Relaxed structures from a DFT study of the Σ5 (210)[001] symmetric tilt grain boundary in rutile SnO2

They can include metastable forms and reference structures, such as a clean host or a free molecule. Learned potentials proposed many of the starting structures, and made any amorphous part.

One form of the boundary (56 O and 28 Sn atoms), relaxed in r2SCAN:
84
Lattice="3.2007 0 0 0 10.6428 0 -1.3659 4.2847 30.0488" pbc="T T T"
Sn 1.6 5.321 0
O 1.624 1.7 0.137
O -0.007 6.571 0.345
Sn -0.03 8.499 1.092
O 0.025 10.47 1.72
O 1.608 4.749 2.028
Sn 1.633 1.097 2.079
O 1.56 7.969 2.265
O 0.037 2.343 2.494
Sn 0.022 4.263 3.261
O -0.101 6.197 4.043
O 1.722 11.159 4.04
Sn 1.481 7.486 4.276
O -0.095 8.803 4.324
O 1.652 3.809 4.508
Sn 0.181 10.629 5.196
O 0.11 1.892 5.903
O 0.985 7.562 6.329
Sn 1.743 3.03 6.451
O 1.937 10.093 6.483
O 0.289 4.308 6.972
Sn 2.455 8.333 7.505
O 1.2 2.032 8.334
O 2.412 6.485 8.346
O 0.834 8.865 8.704
Sn 0.803 5.288 8.773
O 2.433 4.157 9.407
Sn 2.659 2.144 9.719
O 2.541 10.787 10.178
O 0.877 6.056 10.661
Sn 0.913 9.567 10.683
O 0.996 2.409 11.007
O 2.5 8.36 11.149
Sn 2.487 6.409 11.871
O 2.52 4.439 12.5
O 0.919 10.258 12.645
Sn 0.925 3.2 12.929
O 0.897 6.818 13.099
O 2.528 1.974 13.358
Sn 2.519 10.641 13.917
O 2.518 8.695 14.58
O 0.917 3.893 14.88
Sn 0.917 7.464 15.024
O 0.918 11.035 15.169
O -0.683 6.233 15.469
Sn -0.684 4.287 16.132
O -0.693 12.953 16.691
O 0.938 8.109 16.949
Sn 0.909 11.728 17.12
O 0.916 4.67 17.404
O -0.686 10.489 17.548
Sn -0.652 8.519 18.177
O -0.665 6.568 18.9
O 0.839 12.518 19.041
Sn 0.922 5.361 19.366
O 0.958 8.871 19.388
O -0.706 4.141 19.87
Sn -0.825 12.783 20.329
O -0.598 10.771 20.642
O 1.001 6.063 21.345
Sn 1.032 9.639 21.276
O -0.578 8.442 21.703
O 0.635 12.895 21.714
Sn -0.62 6.595 22.543
O 1.546 10.62 23.076
O -0.103 4.834 23.566
Sn 0.092 11.898 23.597
O 0.85 7.365 23.72
O 1.725 13.035 24.146
Sn 1.654 4.299 24.853
O 0.183 11.118 25.54
O 1.93 6.125 25.725
Sn 0.354 7.442 25.773
O 0.113 3.769 26.009
O 1.936 8.731 26.006
Sn 1.812 10.664 26.788
O 1.798 12.584 27.555
O 0.274 6.959 27.783
O 0.227 10.179 28.021
Sn 0.202 13.83 27.97
O 1.81 4.458 28.329
Sn 1.864 6.428 28.957
O 1.842 8.357 29.704
O 0.211 13.227 29.912

One form of the boundary (56 O and 28 Sn atoms), relaxed in r2SCAN:
84
Lattice="3.2007 0 0 0 10.6428 0 0.9697 3.2351 30.1796" pbc="T T T"
Sn 0 0 0
O 0.028 6.992 0.18
O 1.592 1.255 0.336
Sn 1.565 3.196 1.05
O 1.626 5.139 1.766
O 3.217 10.068 1.989
O 3.153 2.672 2.236
Sn 3.238 6.394 2.152
O 1.644 7.656 2.513
Sn 1.637 9.601 3.198
O 1.485 0.886 3.968
Sn 3.06 2.181 4.246
O 3.319 5.853 4.151
O 1.486 3.494 4.339
O 3.275 9.122 4.422
Sn 1.774 5.279 5.335
O 1.799 7.234 6.013
O 2.436 2.112 6.303
Sn 0.245 8.486 6.353
O 0.272 4.651 6.545
O 1.893 9.732 6.72
Sn 0.612 2.808 7.561
O 0.486 0.906 8.426
O 2.084 6.542 8.586
O 0.409 8.9 8.722
Sn 2.049 10.299 8.7
O 2.158 3.274 8.754
Sn 0.48 6.917 9.722
O 0.496 4.984 10.494
O 2.079 10.688 10.682
Sn 2.097 3.757 10.815
O 2.077 7.497 10.991
O 0.495 2.465 11.132
Sn 0.482 11.199 11.916
O 0.481 9.29 12.63
O 2.089 4.337 12.796
Sn 2.082 8.013 12.957
O 2.084 11.682 13.109
O 0.483 6.759 13.346
Sn 0.488 4.815 14.022
O 0.486 2.866 14.717
O 2.083 8.629 14.93
Sn 2.085 1.618 15.09
O 2.087 5.249 15.249
O 3.685 11.012 15.463
Sn 3.683 9.063 16.158
O 3.688 7.119 16.834
O 2.086 2.196 17.071
Sn 2.088 5.865 17.222
O 2.081 9.541 17.384
O 3.689 4.588 17.55
Sn 3.688 2.679 18.264
O 3.676 11.413 19.048
O 2.093 6.381 19.189
Sn 2.074 10.121 19.364
O 2.091 3.19 19.497
O 3.674 8.894 19.686
Sn 3.69 6.961 20.458
O 2.013 10.604 21.425
Sn 2.121 3.579 21.48
O 3.762 4.977 21.457
O 2.087 7.336 21.593
O 3.685 12.972 21.753
Sn 3.559 11.07 22.619
O 2.278 4.146 23.46
O 3.898 9.227 23.634
Sn 3.926 5.392 23.826
O 1.734 11.766 23.877
O 2.371 6.644 24.167
Sn 2.396 8.599 24.844
O 0.895 4.756 25.758
O 2.685 10.384 25.841
Sn 1.11 11.697 25.933
O 0.851 8.024 26.028
O 2.685 12.992 26.212
Sn 2.533 4.277 26.982
O 2.526 6.222 27.666
O 1.017 11.206 27.943
Sn 0.933 7.484 28.028
O 0.953 3.81 28.191
O 2.544 8.738 28.414
Sn 2.605 10.682 29.129
O 2.579 12.623 29.843
O 4.142 6.886 30

One form of the boundary (60 O and 30 Sn atoms), relaxed in r2SCAN:
90
Lattice="3.2007 0 0 0 10.6428 0 0.7576 -0.5836 34.092" pbc="T T T"
Sn 0 0 0
O 3.202 1.942 0.66
O 1.6 6.838 0.877
Sn 1.601 3.171 1.124
O 1.6 10.202 1.214
O 3.202 4.449 1.458
Sn 3.202 6.39 2.091
O 3.198 8.312 2.838
O 1.604 2.57 3.057
Sn 1.597 9.595 3.143
O 1.603 6.001 3.384
O 3.198 0.136 3.573
Sn 3.205 2.067 4.387
O 3.211 4.113 4.975
O 1.58 9.007 5.164
Sn 1.611 5.286 5.294
O 1.605 1.678 5.519
O 3.206 6.579 5.831
Sn 3.171 8.507 6.325
O 1.643 4.732 7.332
O 1.557 8.659 7.636
Sn 3.267 4.714 8.626
O 3.106 6.785 8.854
O 3.339 2.702 9.326
Sn 1.495 7.876 9.583
O 1.696 4.751 9.963
O 3.163 9.17 10.01
Sn 1.772 2.811 10.659
O 1.826 0.814 11.124
O 0.707 6.987 11.439
Sn 3.456 10.298 11.751
O 3.422 3.126 11.959
O 1.904 9.171 12.399
Sn 2.138 7.148 12.827
O 2.001 5.164 13.34
O 0.333 0.46 13.648
Sn 0.368 3.937 13.846
O 0.475 7.45 14.086
O 1.952 2.746 14.353
Sn 1.945 0.768 14.914
O 1.99 9.441 15.522
O 0.377 4.669 15.783
Sn 0.396 8.219 15.999
O 3.554 1.126 16.17
O 1.998 7.001 16.457
Sn 1.979 5.03 17.046
O 1.961 3.058 17.635
O 0.405 8.933 17.922
Sn 3.562 1.84 18.093
O 3.581 5.39 18.309
O 1.968 0.618 18.57
Sn 2.013 9.291 19.178
O 2.006 7.313 19.739
O 3.483 2.61 20.006
Sn 3.59 6.123 20.246
O 3.625 9.599 20.444
O 1.957 4.895 20.751
Sn 1.82 2.911 21.265
O 2.054 0.888 21.693
O 0.537 6.933 22.133
Sn 0.502 -0.238 22.341
O 3.251 3.072 22.653
O 2.132 9.246 22.968
Sn 2.187 7.248 23.433
O 0.795 0.889 24.082
O 2.262 5.308 24.129
Sn 2.463 2.184 24.509
O 0.619 7.357 24.766
O 0.852 3.274 25.238
Sn 0.691 5.346 25.466
O 2.402 1.401 26.456
O 2.315 5.327 26.76
Sn 0.787 1.552 27.767
O 0.753 3.48 28.261
O 2.353 8.381 28.573
Sn 2.348 4.773 28.798
O 2.378 1.052 28.928
O 0.747 5.946 29.117
Sn 0.753 7.993 29.705
O 0.761 9.923 30.519
O 2.356 4.058 30.708
Sn 2.361 0.464 30.949
O 2.355 7.489 31.035
O 0.761 1.747 31.254
Sn 0.757 3.669 32.001
O 0.756 5.61 32.634
O 2.359 -0.142 32.878
Sn 2.357 6.888 32.968
O 2.358 3.221 33.215
O 0.757 8.117 33.432
